Relaxed crystal structures

Cu16Zn7CoSn8S32 (I-4), relaxed in r2SCAN:
{"group": "I-4", "cell": {"a": 10.815, "c": 21.63}, "sites": [["Cu", "2a", 0, 0, 0], ["Cu", "2b", 0, 0, 0.5], ["Cu", "4f", 0, 0.5, 0.5001], ["Cu", "8g", 0, 0.2501, 0.1249], ["Cu", "8g", 0.0015, 0.2515, 0.6258], ["Cu", "8g", 0.2484, 0.2507, 0.7494], ["Zn", "2c", 0, 0.5, 0.25], ["Zn", "4e", 0, 0, 0.2497], ["Zn", "8g", 0.2498, 0.2501, 0.9999], ["Co", "2d", 0, 0.5, 0.75], ["Sn", "8g", 0.0002, 0.2495, 0.3749], ["Sn", "8g", 0.0009, 0.7491, 0.8747], ["S", "8g", 0.1174, 0.1295, 0.5607], ["S", "8g", 0.1179, 0.129, 0.0604], ["S", "8g", 0.1183, 0.3705, 0.6913], ["S", "8g", 0.1179, 0.6286, 0.0605], ["S", "8g", 0.1176, 0.629, 0.5606], ["S", "8g", 0.1212, 0.8679, 0.1894], ["S", "8g", 0.1209, 0.8675, 0.6898], ["S", "8g", 0.1216, 0.3674, 0.1896]]}

Cu16Zn7Sn8VS32 (P1), relaxed in r2SCAN:
{"group": "P1", "cell": {"a": 10.831, "b": 10.831, "c": 13.304, "alpha": 114.23, "beta": 114.18, "gamma": 89.86}, "sites": [["Cu", "1a", 0, 0, 0], ["Cu", "1a", 0.1261, 0.3754, 0.2474], ["Cu", "1a", 0.0011, 0.0002, 0.4978], ["Cu", "1a", 0.1206, 0.3773, 0.7441], ["Cu", "1a", 0.0037, 0.4978, -0.0003], ["Cu", "1a", 0.125, 0.8749, 0.2483], ["Cu", "1a", -0.001, 0.5015, 0.4969], ["Cu", "1a", 0.1255, 0.8803, 0.7507], ["Cu", "1a", 0.5003, 0.0027, -0.0013], ["Cu", "1a", 0.6228, 0.3733, 0.2467], ["Cu", "1a", 0.5014, -0.0021, 0.4975], ["Cu", "1a", 0.6264, 0.3759, 0.7474], ["Cu", "1a", 0.5049, 0.5049, 0.0006], ["Cu", "1a", 0.6272, 0.8752, 0.2477], ["Cu", "1a", 0.5004, 0.5002, 0.4974], ["Cu", "1a", 0.6251, 0.8747, 0.7481], ["V", "1a", 0.2572, 0.2513, -0.0122], ["Zn", "1a", 0.2503, 0.2508, 0.4973], ["Zn", "1a", 0.2508, 0.7509, -0.0016], ["Zn", "1a", 0.2501, 0.7499, 0.4981], ["Zn", "1a", 0.7507, 0.2502, -0.0026], ["Zn", "1a", 0.7509, 0.2501, 0.4984], ["Zn", "1a", 0.7519, 0.7509, -0.0017], ["Zn", "1a", 0.7506, 0.7495, 0.4974], ["Sn", "1a", 0.3774, 0.1236, 0.2508], ["Sn", "1a", 0.3777, 0.1243, 0.7439], ["Sn", "1a", 0.3744, 0.6254, 0.2478], ["Sn", "1a", 0.3754, 0.6258, 0.7479], ["Sn", "1a", 0.8753, 0.1263, 0.2484], ["Sn", "1a", 0.8753, 0.1236, 0.7478], ["Sn", "1a", 0.8756, 0.6248, 0.2475], ["Sn", "1a", 0.8762, 0.6261, 0.7482], ["S", "1a", 0.0685, 0.0579, 0.3771], ["S", "1a", 0.1813, 0.4262, 0.1175], ["S", "1a", 0.311, 0.322, 0.3773], ["S", "1a", 0.4398, 0.1889, 0.1191], ["S", "1a", 0.0702, 0.0602, 0.8823], ["S", "1a", 0.1776, 0.4329, 0.6169], ["S", "1a", 0.315, 0.329, 0.8675], ["S", "1a", 0.4448, 0.1894, 0.6159], ["S", "1a", 0.0688, 0.5571, 0.3764], ["S", "1a", 0.1785, 0.9311, 0.1197], ["S", "1a", 0.3105, 0.8221, 0.3778], ["S", "1a", 0.4434, 0.6907, 0.1197], ["S", "1a", 0.0689, 0.5582, 0.878], ["S", "1a", 0.1791, 0.9323, 0.6195], ["S", "1a", 0.3111, 0.8224, 0.8776], ["S", "1a", 0.4429, 0.6895, 0.6189], ["S", "1a", 0.5725, 0.0557, 0.3794], ["S", "1a", 0.6787, 0.4311, 0.1192], ["S", "1a", 0.8098, 0.3226, 0.3772], ["S", "1a", 0.9429, 0.1903, 0.1196], ["S", "1a", 0.5689, 0.0578, 0.8769], ["S", "1a", 0.6794, 0.4326, 0.6188], ["S", "1a", 0.8111, 0.3216, 0.8767], ["S", "1a", 0.9431, 0.189, 0.619], ["S", "1a", 0.5687, 0.5577, 0.3769], ["S", "1a", 0.6786, 0.9323, 0.1185], ["S", "1a", 0.8118, 0.8215, 0.3771], ["S", "1a", 0.9436, 0.688, 0.1186], ["S", "1a", 0.5703, 0.5588, 0.8767], ["S", "1a", 0.6785, 0.93, 0.6191], ["S", "1a", 0.8111, 0.8223, 0.8773], ["S", "1a", 0.9446, 0.6919, 0.6203]]}

Cu16Zn8Sn7MoS32 (I-4), relaxed in r2SCAN:
{"group": "I-4", "cell": {"a": 10.803, "c": 21.605}, "sites": [["Cu", "2a", 0, 0, 0], ["Cu", "2b", 0, 0, 0.5], ["Cu", "4f", 0, 0.5, 0.0001], ["Cu", "8g", 0.0004, 0.2501, 0.1251], ["Cu", "8g", 0.0022, 0.2528, 0.6267], ["Cu", "8g", 0.2467, 0.252, 0.7491], ["Zn", "8g", 0.0001, 0.249, 0.3748], ["Zn", "8g", 0.0013, 0.7483, 0.8743], ["Sn", "2c", 0, 0.5, 0.25], ["Sn", "4e", 0, 0, 0.2497], ["Sn", "8g", 0.2499, 0.25, 0.9999], ["Mo", "2d", 0, 0.5, 0.75], ["S", "8g", 0.1169, 0.1224, 0.565], ["S", "8g", 0.1174, 0.6211, 0.5646], ["S", "8g", 0.1184, 0.1207, 0.0647], ["S", "8g", 0.118, 0.6208, 0.0649], ["S", "8g", 0.1237, 0.3742, 0.6883], ["S", "8g", 0.1286, 0.8671, 0.6858], ["S", "8g", 0.1291, 0.8679, 0.1853], ["S", "8g", 0.1301, 0.3671, 0.1857]]}

Cu16Zn8Sn7ReS32 (I-4), relaxed in r2SCAN:
{"group": "I-4", "cell": {"a": 10.79, "c": 21.599}, "sites": [["Cu", "2a", 0, 0, 0], ["Cu", "2b", 0, 0, 0.5], ["Cu", "4f", 0, 0.5, 0.0001], ["Cu", "8g", 0.0004, 0.2499, 0.1251], ["Cu", "8g", 0.0029, 0.2535, 0.6271], ["Cu", "8g", 0.2455, 0.2526, 0.7486], ["Zn", "8g", 0.0002, 0.2487, 0.3748], ["Zn", "8g", 0.002, 0.7479, 0.8738], ["Sn", "2c", 0, 0.5, 0.25], ["Sn", "4e", 0, 0, 0.2497], ["Sn", "8g", 0.2496, 0.2501, 0.9997], ["Re", "2d", 0, 0.5, 0.75], ["S", "8g", 0.1167, 0.1228, 0.5651], ["S", "8g", 0.1172, 0.621, 0.5649], ["S", "8g", 0.118, 0.6207, 0.0649], ["S", "8g", 0.1185, 0.1206, 0.0648], ["S", "8g", 0.1203, 0.3773, 0.6894], ["S", "8g", 0.1285, 0.8667, 0.686], ["S", "8g", 0.1293, 0.8679, 0.1854], ["S", "8g", 0.1306, 0.3666, 0.1856]]}

Cu16Zn7NiSn8S32 (P1), relaxed in r2SCAN:
{"group": "P1", "cell": {"a": 10.814, "b": 10.814, "c": 13.224, "alpha": 114.07, "beta": 114.09, "gamma": 89.84}, "sites": [["Cu", "1a", 0, 0, 0], ["Cu", "1a", 0.1274, 0.3781, 0.2475], ["Cu", "1a", 0.0006, 0.0017, 0.5003], ["Cu", "1a", 0.13, 0.3744, 0.7535], ["Cu", "1a", 0.0043, 0.4994, 0.0025], ["Cu", "1a", 0.1253, 0.8764, 0.2499], ["Cu", "1a", 0.0013, 0.5001, 0.4995], ["Cu", "1a", 0.1254, 0.8746, 0.7493], ["Cu", "1a", 0.4991, 0.0074, 0.003], ["Cu", "1a", 0.6228, 0.3729, 0.2478], ["Cu", "1a", 0.4993, 0.0024, 0.4989], ["Cu", "1a", 0.626, 0.3758, 0.7499], ["Cu", "1a", 0.4998, 0.5, -0.0007], ["Cu", "1a", 0.6261, 0.8774, 0.2505], ["Cu", "1a", 0.5005, 0.5011, 0.4995], ["Cu", "1a", 0.6249, 0.8765, 0.7494], ["Ni", "1a", 0.2399, 0.2451, -0.0069], ["Zn", "1a", 0.2509, 0.2512, 0.4998], ["Zn", "1a", 0.2511, 0.7516, 0.0006], ["Zn", "1a", 0.2513, 0.7524, 0.5005], ["Zn", "1a", 0.7504, 0.2513, -0.0006], ["Zn", "1a", 0.7509, 0.2511, 0.5001], ["Zn", "1a", 0.7501, 0.7514, 0.0001], ["Zn", "1a", 0.75, 0.7512, 0.4996], ["Sn", "1a", 0.3755, 0.1283, 0.2471], ["Sn", "1a", 0.3744, 0.1294, 0.7527], ["Sn", "1a", 0.3754, 0.6255, 0.2494], ["Sn", "1a", 0.3757, 0.6265, 0.7506], ["Sn", "1a", 0.8759, 0.1267, 0.2494], ["Sn", "1a", 0.8756, 0.1241, 0.7498], ["Sn", "1a", 0.8761, 0.626, 0.2501], ["Sn", "1a", 0.8759, 0.6256, 0.7501], ["S", "1a", 0.069, 0.059, 0.3791], ["S", "1a", 0.1839, 0.428, 0.1175], ["S", "1a", 0.3113, 0.3234, 0.379], ["S", "1a", 0.4353, 0.1967, 0.1155], ["S", "1a", 0.0682, 0.0554, 0.8784], ["S", "1a", 0.1794, 0.4323, 0.6227], ["S", "1a", 0.3122, 0.3245, 0.8873], ["S", "1a", 0.443, 0.1913, 0.6221], ["S", "1a", 0.0709, 0.5584, 0.379], ["S", "1a", 0.1798, 0.9336, 0.1215], ["S", "1a", 0.3114, 0.8234, 0.3791], ["S", "1a", 0.4445, 0.6917, 0.1216], ["S", "1a", 0.0701, 0.559, 0.88], ["S", "1a", 0.1793, 0.9338, 0.6217], ["S", "1a", 0.3124, 0.8243, 0.8803], ["S", "1a", 0.4434, 0.6905, 0.6212], ["S", "1a", 0.5683, 0.0603, 0.3783], ["S", "1a", 0.6797, 0.4333, 0.1214], ["S", "1a", 0.8108, 0.3233, 0.3784], ["S", "1a", 0.9443, 0.1916, 0.1206], ["S", "1a", 0.569, 0.0594, 0.8792], ["S", "1a", 0.6791, 0.4329, 0.6211], ["S", "1a", 0.8126, 0.3228, 0.8792], ["S", "1a", 0.9441, 0.1913, 0.622], ["S", "1a", 0.5698, 0.5587, 0.3791], ["S", "1a", 0.678, 0.9347, 0.1207], ["S", "1a", 0.812, 0.8235, 0.3792], ["S", "1a", 0.9442, 0.69, 0.1206], ["S", "1a", 0.5696, 0.5585, 0.8797], ["S", "1a", 0.6771, 0.9327, 0.6194], ["S", "1a", 0.8104, 0.8226, 0.8786], ["S", "1a", 0.943, 0.6896, 0.6202]]}

Cu16Zn7CrSn8S32 (C2), relaxed in r2SCAN:
{"group": "C2", "cell": {"a": 15.282, "b": 21.747, "c": 10.766, "beta": 134.7}, "sites": [["Cu", "2a", 0, 0, 0], ["Cu", "2a", 0, 0.4961, 0], ["Cu", "2b", 0, 0.4977, 0.5], ["Cu", "2b", 0, 0.9974, 0.5], ["Cu", "4c", 0.0006, 0.8731, 0.7497], ["Cu", "4c", 0.0018, 0.3725, 0.7491], ["Cu", "4c", 0.245, 0.6208, 0.2425], ["Cu", "4c", 0.2487, 0.247, 0.5018], ["Cu", "4c", 0.2498, 0.1237, 0.248], ["Cu", "4c", 0.25, 0.2487, 0.9987], ["Zn", "2a", 0, 0.2476, 0], ["Zn", "2a", 0, 0.7482, 0], ["Zn", "2b", 0, 0.748, 0.5], ["Zn", "4c", 0.25, 0.4982, 0.5003], ["Zn", "4c", 0.2499, 0.498, 1], ["Cr", "2b", 0, 0.2474, 0.5], ["Sn", "4c", 0.0015, 0.1229, 0.2536], ["Sn", "4c", 0.0007, 0.6227, 0.2512], ["Sn", "4c", 0.2456, 0.875, 0.2459], ["Sn", "4c", 0.2492, 0.3724, 0.2505], ["S", "4c", 0.1148, 0.9391, 0.9849], ["S", "4c", 0.1183, 0.4367, 0.9889], ["S", "4c", 0.1184, 0.4375, 0.4894], ["S", "4c", 0.1185, 0.9373, 0.4897], ["S", "4c", 0.1201, 0.3078, 0.2542], ["S", "4c", 0.1204, 0.8086, 0.2532], ["S", "4c", 0.1215, 0.8084, 0.7532], ["S", "4c", 0.1265, 0.3104, 0.7559], ["S", "4c", 0.1268, 0.5571, 0.2446], ["S", "4c", 0.1289, 0.0578, 0.7465], ["S", "4c", 0.1288, 0.5584, 0.7463], ["S", "4c", 0.13, 0.0592, 0.2476], ["S", "4c", 0.1312, 0.1877, 0.0079], ["S", "4c", 0.131, 0.6873, 0.0091], ["S", "4c", 0.1329, 0.6877, 0.5118], ["S", "4c", 0.1368, 0.1849, 0.5204]]}

Cu16Zn7CrSn8S32 (C2), relaxed in HSEsol:
{"group": "C2", "cell": {"a": 15.24, "b": 21.505, "c": 10.737, "beta": 134.66}, "sites": [["Cu", "2a", 0, 0, 0], ["Cu", "2a", 0, 0.4957, 0], ["Cu", "2b", 0, 0.4974, 0.5], ["Cu", "2b", 0, 0.9969, 0.5], ["Cu", "4c", 0.0011, 0.372, 0.748], ["Cu", "4c", 0.0011, 0.8727, 0.75], ["Cu", "4c", 0.2444, 0.6199, 0.2414], ["Cu", "4c", 0.2481, 0.2465, 0.5021], ["Cu", "4c", 0.2493, 0.748, 0.0004], ["Cu", "4c", 0.2497, 0.1234, 0.2481], ["Zn", "2a", 0, 0.2474, 0], ["Zn", "2a", 0, 0.7478, 0], ["Zn", "2b", 0, 0.7476, 0.5], ["Zn", "4c", 0.2495, 0.4974, 0.9994], ["Zn", "4c", 0.25, 0.4978, 0.5001], ["Cr", "2b", 0, 0.2472, 0.5], ["Sn", "4c", 0.0009, 0.1223, 0.2529], ["Sn", "4c", 0.0006, 0.6224, 0.2515], ["Sn", "4c", 0.245, 0.8748, 0.246], ["Sn", "4c", 0.2491, 0.372, 0.2506], ["S", "4c", 0.1169, 0.9385, 0.9884], ["S", "4c", 0.1203, 0.4358, 0.992], ["S", "4c", 0.1213, 0.3077, 0.2535], ["S", "4c", 0.1207, 0.437, 0.4927], ["S", "4c", 0.1212, 0.8085, 0.2523], ["S", "4c", 0.1207, 0.9366, 0.4928], ["S", "4c", 0.1228, 0.8083, 0.752], ["S", "4c", 0.1253, 0.557, 0.2456], ["S", "4c", 0.128, 0.0575, 0.7478], ["S", "4c", 0.1278, 0.5584, 0.7473], ["S", "4c", 0.1289, 0.0592, 0.2489], ["S", "4c", 0.1288, 0.1871, 0.0043], ["S", "4c", 0.1291, 0.3107, 0.7568], ["S", "4c", 0.1288, 0.6866, 0.006], ["S", "4c", 0.1309, 0.6872, 0.5083], ["S", "4c", 0.134, 0.1835, 0.5172]]}

Cu16Zn8Sn7WS32 (I-4), relaxed in r2SCAN:
{"group": "I-4", "cell": {"a": 10.803, "c": 21.609}, "sites": [["Cu", "2a", 0, 0, 0], ["Cu", "2b", 0, 0, 0.5], ["Cu", "4f", 0, 0.5, 0.0002], ["Cu", "8g", 0.0004, 0.2502, 0.1252], ["Cu", "8g", 0.0016, 0.2527, 0.6266], ["Cu", "8g", 0.2468, 0.2518, 0.7493], ["Zn", "8g", 0, 0.249, 0.3748], ["Zn", "8g", 0.0011, 0.7486, 0.8746], ["Sn", "2c", 0, 0.5, 0.25], ["Sn", "4e", 0, 0, 0.2497], ["Sn", "8g", 0.2499, 0.75, 0.5001], ["W", "2d", 0, 0.5, 0.75], ["S", "8g", 0.1168, 0.1225, 0.5651], ["S", "8g", 0.1174, 0.621, 0.5646], ["S", "8g", 0.1183, 0.1209, 0.0647], ["S", "8g", 0.118, 0.6208, 0.0649], ["S", "8g", 0.1231, 0.3751, 0.6886], ["S", "8g", 0.1286, 0.8672, 0.6858], ["S", "8g", 0.1292, 0.868, 0.1853], ["S", "8g", 0.1303, 0.367, 0.1857]]}

Cu16Zn7FeSn8S32 (I-4), relaxed in r2SCAN:
{"group": "I-4", "cell": {"a": 10.817, "c": 21.674}, "sites": [["Cu", "2a", 0, 0, 0], ["Cu", "2b", 0, 0, 0.5], ["Cu", "4f", 0, 0.5, 0.5001], ["Cu", "8g", 0.0001, 0.2504, 0.125], ["Cu", "8g", 0.0004, 0.7491, 0.625], ["Cu", "8g", 0.2486, 0.7493, 0.7496], ["Zn", "2c", 0, 0.5, 0.25], ["Zn", "4e", 0, 0, 0.2498], ["Zn", "8g", 0.2499, 0.2501, 0.5002], ["Fe", "2d", 0, 0.5, 0.75], ["Sn", "8g", 0.0001, 0.7505, 0.3749], ["Sn", "8g", 0.0011, 0.2493, 0.8751], ["S", "8g", 0.117, 0.8703, 0.0601], ["S", "8g", 0.1181, 0.3715, 0.0605], ["S", "8g", 0.1181, 0.3714, 0.5606], ["S", "8g", 0.1176, 0.8708, 0.5605], ["S", "8g", 0.1192, 0.6305, 0.6899], ["S", "8g", 0.1211, 0.1321, 0.1895], ["S", "8g", 0.1208, 0.1325, 0.6897], ["S", "8g", 0.1216, 0.6325, 0.1897]]}

Cu16Zn7MnSn8S32 (I-4), relaxed in r2SCAN:
{"group": "I-4", "cell": {"a": 10.834, "c": 21.683}, "sites": [["Cu", "2a", 0, 0, 0], ["Cu", "2b", 0, 0, 0.5], ["Cu", "4f", 0, 0.5, 0.5001], ["Cu", "8g", 0.0003, 0.2492, 0.6244], ["Cu", "8g", 0.0003, 0.2503, 0.125], ["Cu", "8g", 0.2491, 0.7492, 0.2503], ["Zn", "2c", 0, 0.5, 0.25], ["Zn", "4e", 0, 0, 0.25], ["Zn", "8g", 0.2498, 0.2502, 0.5001], ["Mn", "2d", 0, 0.5, 0.75], ["Sn", "8g", 0, 0.2501, 0.375], ["Sn", "8g", 0.0007, 0.2486, 0.8756], ["S", "8g", 0.1168, 0.8703, 0.06], ["S", "8g", 0.118, 0.3712, 0.0604], ["S", "8g", 0.1181, 0.3714, 0.5605], ["S", "8g", 0.1181, 0.8716, 0.5602], ["S", "8g", 0.1211, 0.132, 0.1895], ["S", "8g", 0.1211, 0.1321, 0.6894], ["S", "8g", 0.1207, 0.6317, 0.1895], ["S", "8g", 0.1241, 0.6348, 0.6881]]}
